Relaxed crystal structures

Li3N (Fm-3m), relaxed in HSE06:
{"group": "Fm-3m", "cell": {"a": 4.941}, "sites": [["N", "4a", 0, 0, 0], ["Li", "4b", 0.5, 0.5, 0.5], ["Li", "8c", 0.25, 0.25, 0.25]]}

Li7O2N (R3m), relaxed in HSE06:
{"group": "R3m", "cell": {"a": 3.338, "c": 25.872}, "sites": [["O", "3a", 0, 0, 0], ["O", "3a", 0, 0, 0.2284], ["N", "3a", 0, 0, 0.7792], ["Li", "3a", 0, 0, 0.6926], ["Li", "3a", 0, 0, 0.0731], ["Li", "3a", 0, 0, 0.4455], ["Li", "3a", 0, 0, 0.1542], ["Li", "3a", 0, 0, 0.8582], ["Li", "3a", 0, 0, 0.9283], ["Li", "3a", 0, 0, 0.3058]]}

Li8ON2 (R-3m), relaxed in HSE06:
{"group": "R-3m", "cell": {"a": 3.436, "c": 26.732}, "sites": [["O", "3a", 0, 0, 0], ["N", "6c", 0, 0, 0.7743], ["Li", "6c", 0, 0, 0.4411], ["Li", "6c", 0, 0, 0.6922], ["Li", "6c", 0, 0, 0.0698], ["Li", "6c", 0, 0, 0.1485]]}

Li7N2F (R3m), relaxed in HSE06:
{"group": "R3m", "cell": {"a": 3.454, "c": 28.287}, "sites": [["F", "3a", 0, 0, 0], ["N", "3a", 0, 0, 0.7632], ["N", "3a", 0, 0, 0.2208], ["Li", "3a", 0, 0, 0.6947], ["Li", "3a", 0, 0, 0.0741], ["Li", "3a", 0, 0, 0.4389], ["Li", "3a", 0, 0, 0.1522], ["Li", "3a", 0, 0, 0.8747], ["Li", "3a", 0, 0, 0.5596], ["Li", "3a", 0, 0, 0.2864]]}

Li7N2F (R-3m), relaxed in HSE06:
{"group": "R-3m", "cell": {"a": 3.499, "c": 28.927}, "sites": [["F", "3a", 0, 0, 0], ["Li", "3b", 0, 0, 0.5], ["N", "6c", 0, 0, 0.4336], ["Li", "6c", 0, 0, 0.3682], ["Li", "6c", 0, 0, 0.0915], ["Li", "6c", 0, 0, 0.7758]]}

Li7N2F (Cm), relaxed in HSE06:
{"group": "Cm", "cell": {"a": 11.363, "b": 3.443, "c": 4.975, "beta": 114.36}, "sites": [["F", "2a", 0, 0, 0], ["N", "2a", 0.3272, 0, 0.3063], ["N", "2a", 0.669, 0, 0.6471], ["Li", "2a", 0.1412, 0, 0.3786], ["Li", "2a", 0.1566, 0, 0.9132], ["Li", "2a", 0.4981, 0, 0.6673], ["Li", "2a", 0.4933, 0, 0.2503], ["Li", "2a", 0.811, 0, 0.0715], ["Li", "2a", 0.7931, 0, 0.4549], ["Li", "2a", 0.2972, 0, 0.7453]]}

Li5ON (R3m), relaxed in HSE06:
{"group": "R3m", "cell": {"a": 3.355, "c": 17.461}, "sites": [["O", "3a", 0, 0, 0], ["N", "3a", 0, 0, 0.5014], ["Li", "3a", 0, 0, 0.3787], ["Li", "3a", 0, 0, 0.1097], ["Li", "3a", 0, 0, 0.8398], ["Li", "3a", 0, 0, 0.2271], ["Li", "3a", 0, 0, 0.631]]}

Li4NF (P4/nbm), relaxed in HSE06:
{"group": "P4/nbm", "origin": 2, "cell": {"a": 4.846, "c": 4.779}, "sites": [["N", "2a", 0.25, 0.25, 0], ["F", "2d", 0.75, 0.25, 0.5], ["Li", "8m", 0.0457, -0.0457, 0.2165]]}

Li4NF (R-3m), relaxed in HSE06:
{"group": "R-3m", "cell": {"a": 3.431, "c": 17.45}, "sites": [["N", "3a", 0, 0, 0], ["F", "3b", 0, 0, 0.5], ["Li", "6c", 0, 0, 0.1086], ["Li", "6c", 0, 0, 0.3512]]}

Li4NF (C2/c), relaxed in r2SCAN:
{"group": "C2/c", "cell": {"a": 6.513, "b": 9.804, "c": 4.714, "beta": 130.98}, "sites": [["Li", "8f", 0.167, 0.2126, 0.1232], ["Li", "8f", 0.2118, 0.4743, 0.2384], ["N", "4e", 0, 0.6301, 0.25], ["F", "4e", 0, 0.0958, 0.25]]}
